Relaxed structures from a DFT study of cyclo[CH(SiCl)CHCHCHCH] adsorbed on Si-terminated Mo3Si(110)

They can include metastable forms and reference structures, such as a clean host or a free molecule. Learned potentials proposed many of the starting structures, and made any amorphous part.

A slab (C5ClH5Mo48Si25), relaxed in rev-vdW-DF2 with the first 32 atoms held:
84
Lattice="11.9807 0 0 -3.9936 11.2955 0 0 0 25" pbc="T T F"
Si 5.99 0 6
Si 9.984 1.412 6
Si 1.997 2.824 6
Si 5.99 4.236 6
Si -1.997 5.648 6
Si 1.997 7.06 6
Si 5.99 8.472 6
Si -1.997 9.884 6
Mo 0.499 0.706 6.865
Mo 3.494 0.706 6.865
Mo -0.499 3.53 6.865
Mo 8.486 3.53 6.865
Mo 4.493 6.354 6.865
Mo 7.488 6.354 6.865
Mo 0.499 9.178 6.865
Mo 3.494 9.178 6.865
Mo 7.987 0.706 7.729
Mo 5.99 2.118 7.729
Mo 3.994 3.53 7.729
Mo 1.997 4.942 7.729
Mo 0 6.354 7.729
Mo -1.997 7.766 7.729
Mo 7.987 9.178 7.729
Mo 5.99 10.589 7.729
Mo 1.498 2.118 8.594
Mo 10.483 2.118 8.594
Mo 6.489 4.942 8.594
Mo 9.485 4.942 8.594
Mo 2.496 7.766 8.594
Mo 5.491 7.766 8.594
Mo -1.498 10.589 8.594
Mo 1.498 10.589 8.594
Si 0.017 0.003 9.441
Si 3.988 1.404 9.432
Si 7.993 2.838 9.428
Si -0.005 4.227 9.435
Si 3.998 5.666 9.443
Si 7.99 7.063 9.445
Si 0.004 8.487 9.437
Si 3.988 9.868 9.438
Mo 9.425 0.616 10.313
Mo 6.554 0.795 10.315
Mo 5.431 3.449 10.319
Mo 2.558 3.619 10.319
Mo 1.416 6.296 10.324
Mo -1.451 6.442 10.296
Mo 6.564 9.246 10.317
Mo -2.53 9.084 10.36
Mo 2.011 0.732 11.146
Mo 9.976 3.518 11.143
Mo 0.014 10.602 11.14
Mo 0 2.117 11.153
Mo 7.985 4.943 11.162
Mo 5.99 6.355 11.169
Mo 3.99 7.763 11.166
Mo 2.005 9.189 11.163
Mo 4.447 2.056 12.108
Mo 7.532 2.184 12.097
Mo 0.45 4.856 12.081
Mo 3.533 5.019 12.109
Mo 4.451 10.538 12.115
Mo 7.534 10.672 12.086
Mo 8.398 7.622 12.193
Mo -0.435 7.86 12.218
Si -1.911 5.683 12.639
Si 6.03 0.062 12.682
Si 9.94 1.351 12.684
Si 2.043 2.892 12.691
Si 5.939 4.173 12.689
Si 1.94 7.005 12.715
Si 6.023 8.558 12.685
Si -2.045 9.928 12.7
Si -1.353 8.316 14.413
Cl 8.61 7.548 14.889
H 5.554 0.107 15.74
H 3.086 1.185 15.66
C 3.303 0.129 15.819
C 0.633 10.843 15.85
C 0.532 9.494 16.047
C -1.619 10.436 16.009
H 1.349 8.778 16.104
C -0.902 9.133 16.112
H -2.7 10.546 16.057
H -1.223 8.428 16.893

A slab (C5ClH5Mo48Si25), relaxed in rev-vdW-DF2 with the first 32 atoms held:
84
Lattice="11.9807 0 0 -3.9936 11.2955 0 0 0 25" pbc="T T F"
Si 5.99 0 6
Si 9.984 1.412 6
Si 1.997 2.824 6
Si 5.99 4.236 6
Si -1.997 5.648 6
Si 1.997 7.06 6
Si 5.99 8.472 6
Si -1.997 9.884 6
Mo 0.499 0.706 6.865
Mo 3.494 0.706 6.865
Mo -0.499 3.53 6.865
Mo 8.486 3.53 6.865
Mo 4.493 6.354 6.865
Mo 7.488 6.354 6.865
Mo 0.499 9.178 6.865
Mo 3.494 9.178 6.865
Mo 7.987 0.706 7.729
Mo 5.99 2.118 7.729
Mo 3.994 3.53 7.729
Mo 1.997 4.942 7.729
Mo 0 6.354 7.729
Mo -1.997 7.766 7.729
Mo 7.987 9.178 7.729
Mo 5.99 10.589 7.729
Mo 1.498 2.118 8.594
Mo 10.483 2.118 8.594
Mo 6.489 4.942 8.594
Mo 9.485 4.942 8.594
Mo 2.496 7.766 8.594
Mo 5.491 7.766 8.594
Mo -1.498 10.589 8.594
Mo 1.498 10.589 8.594
Si 0.005 0.016 9.443
Si 3.996 1.393 9.426
Si 7.98 2.814 9.43
Si -0.009 4.216 9.444
Si 4.007 5.648 9.437
Si 7.981 7.054 9.428
Si 0.003 8.485 9.433
Si 3.979 9.896 9.422
Mo 9.418 0.65 10.331
Mo 5.446 3.411 10.321
Mo 2.576 3.586 10.32
Mo 1.428 6.263 10.309
Mo -1.44 6.437 10.317
Mo -2.555 9.097 10.322
Mo 6.541 9.26 10.307
Mo 6.532 0.796 10.411
Mo 7.998 4.958 11.144
Mo 6.002 6.38 11.143
Mo 3.991 7.754 11.142
Mo 1.984 9.148 11.135
Mo 2.01 0.718 11.176
Mo 0.003 2.121 11.156
Mo 9.975 3.522 11.169
Mo 0.008 10.592 11.159
Mo 0.452 4.879 12.108
Mo 3.521 5.024 12.085
Mo 8.444 7.712 12.118
Mo -0.46 7.824 12.107
Mo 4.399 10.393 12.109
Mo 7.566 10.647 12.074
Mo 4.38 1.952 12.206
Mo 7.607 2.369 12.242
Si 5.894 4.266 12.601
Si 9.956 1.303 12.726
Si 2.03 2.9 12.705
Si -1.956 5.714 12.687
Si 1.939 6.989 12.679
Si 6.047 8.529 12.696
Si -2.027 9.822 12.693
Si 2.058 11.179 12.767
C 6.19 3.007 14.233
C 5.085 1.969 14.315
C 7.494 2.337 14.434
Si 4.635 11.186 14.395
C 5.834 0.637 14.55
H 8.315 2.95 14.831
H 6.057 3.903 14.871
C 7.237 0.998 15.104
H 4.314 2.206 15.06
H 1.273 11.221 15.169
Cl 5.854 10.57 15.99
H 7.239 1.072 16.209

A slab (C5ClH5Mo48Si25), relaxed in rev-vdW-DF2 with the first 32 atoms held:
84
Lattice="11.9807 0 0 -3.9936 11.2955 0 0 0 25" pbc="T T F"
Si 5.99 0 6
Si 9.984 1.412 6
Si 1.997 2.824 6
Si 5.99 4.236 6
Si -1.997 5.648 6
Si 1.997 7.06 6
Si 5.99 8.472 6
Si -1.997 9.884 6
Mo 0.499 0.706 6.865
Mo 3.494 0.706 6.865
Mo -0.499 3.53 6.865
Mo 8.486 3.53 6.865
Mo 4.493 6.354 6.865
Mo 7.488 6.354 6.865
Mo 0.499 9.178 6.865
Mo 3.494 9.178 6.865
Mo 7.987 0.706 7.729
Mo 5.99 2.118 7.729
Mo 3.994 3.53 7.729
Mo 1.997 4.942 7.729
Mo 0 6.354 7.729
Mo -1.997 7.766 7.729
Mo 7.987 9.178 7.729
Mo 5.99 10.589 7.729
Mo 1.498 2.118 8.594
Mo 10.483 2.118 8.594
Mo 6.489 4.942 8.594
Mo 9.485 4.942 8.594
Mo 2.496 7.766 8.594
Mo 5.491 7.766 8.594
Mo -1.498 10.589 8.594
Mo 1.498 10.589 8.594
Si 3.985 1.392 9.444
Si 8.001 2.823 9.436
Si -0.006 4.23 9.428
Si 3.997 5.661 9.433
Si 7.973 7.072 9.422
Si 0.005 8.488 9.443
Si 3.996 9.865 9.426
Si 7.98 11.285 9.43
Mo 9.44 0.586 10.321
Mo 6.57 0.761 10.32
Mo 5.421 3.439 10.309
Mo 2.554 3.612 10.317
Mo 1.439 6.272 10.322
Mo -1.447 6.435 10.306
Mo -2.563 9.122 10.331
Mo 6.533 9.267 10.411
Mo 0.011 2.134 11.144
Mo 9.995 3.556 11.143
Mo 7.984 4.929 11.142
Mo 5.977 6.323 11.135
Mo 1.988 0.698 11.169
Mo 4.001 7.768 11.16
Mo 2.01 9.189 11.176
Mo 0.003 10.592 11.156
Mo 4.445 2.054 12.108
Mo 7.514 2.2 12.085
Mo 0.457 4.887 12.118
Mo 3.533 5 12.107
Mo 8.392 7.568 12.109
Mo -0.421 7.822 12.074
Mo 4.379 10.423 12.206
Mo 7.607 10.841 12.241
Si 9.889 1.442 12.601
Si 6.024 0.076 12.705
Si 2.038 2.889 12.687
Si 5.932 4.164 12.68
Si -1.94 5.704 12.695
Si 1.966 6.997 12.693
Si -2.024 9.772 12.726
Si 6.051 8.354 12.768
C 10.189 0.182 14.232
C 5.09 10.441 14.316
Si 8.628 8.358 14.395
C 7.499 10.806 14.434
C 5.837 9.108 14.552
H 0.333 0.123 14.829
H 10.06 1.079 14.868
C 7.24 9.468 15.105
H 4.32 10.683 15.062
H 5.269 8.399 15.173
Cl -2.136 7.736 15.991
H 7.242 9.543 16.21

A slab (C5ClH5Mo48Si25), relaxed in rev-vdW-DF2 with the first 32 atoms held:
84
Lattice="11.9807 0 0 -3.9936 11.2955 0 0 0 25" pbc="T T F"
Si 5.99 0 6
Si 9.984 1.412 6
Si 1.997 2.824 6
Si 5.99 4.236 6
Si -1.997 5.648 6
Si 1.997 7.06 6
Si 5.99 8.472 6
Si -1.997 9.884 6
Mo 0.499 0.706 6.865
Mo 3.494 0.706 6.865
Mo -0.499 3.53 6.865
Mo 8.486 3.53 6.865
Mo 4.493 6.354 6.865
Mo 7.488 6.354 6.865
Mo 0.499 9.178 6.865
Mo 3.494 9.178 6.865
Mo 7.987 0.706 7.729
Mo 5.99 2.118 7.729
Mo 3.994 3.53 7.729
Mo 1.997 4.942 7.729
Mo 0 6.354 7.729
Mo -1.997 7.766 7.729
Mo 7.987 9.178 7.729
Mo 5.99 10.589 7.729
Mo 1.498 2.118 8.594
Mo 10.483 2.118 8.594
Mo 6.489 4.942 8.594
Mo 9.485 4.942 8.594
Mo 2.496 7.766 8.594
Mo 5.491 7.766 8.594
Mo -1.498 10.589 8.594
Mo 1.498 10.589 8.594
Si 0.003 0.002 9.433
Si 3.992 1.405 9.438
Si 7.989 2.827 9.434
Si -0.011 4.232 9.433
Si 4.002 5.652 9.432
Si 7.986 7.062 9.431
Si -0.003 8.471 9.444
Si 3.989 9.864 9.44
Mo 9.409 0.631 10.291
Mo 6.55 0.786 10.323
Mo 5.459 3.444 10.345
Mo 2.558 3.619 10.314
Mo 1.444 6.269 10.309
Mo -2.548 9.094 10.322
Mo 6.57 9.226 10.345
Mo -1.488 6.433 10.374
Mo 2.01 0.709 11.15
Mo 0.015 2.128 11.144
Mo 9.982 3.498 11.123
Mo 7.979 4.94 11.136
Mo 5.981 6.372 11.113
Mo 3.977 7.755 11.148
Mo 1.994 9.182 11.154
Mo -0.001 10.593 11.158
Mo 7.597 10.714 12.022
Mo 4.429 2.026 12.087
Mo 0.475 4.877 12.092
Mo 3.516 5.017 12.111
Mo -0.441 7.874 12.082
Mo 4.45 10.538 12.074
Mo 7.564 2.188 12.153
Mo 8.365 7.621 12.219
Si 6.043 0.07 12.695
Si 9.976 1.311 12.656
Si 2.05 2.889 12.688
Si 5.865 4.208 12.706
Si 1.937 7.004 12.688
Si 5.942 8.541 12.724
Si -2.062 9.808 12.701
Si -1.868 5.678 12.776
Si 8.097 4.764 13.687
C 8.003 7.463 14.481
C 6.671 8.174 14.58
Cl 8.202 2.87 14.808
H 8.83 7.985 14.973
H 6.718 9.202 14.973
C 7.75 6.062 15.068
C 5.733 7.245 15.242
H 4.683 7.483 15.426
C 6.329 6.063 15.511
H 8.457 5.79 15.873
H 5.846 5.201 15.974
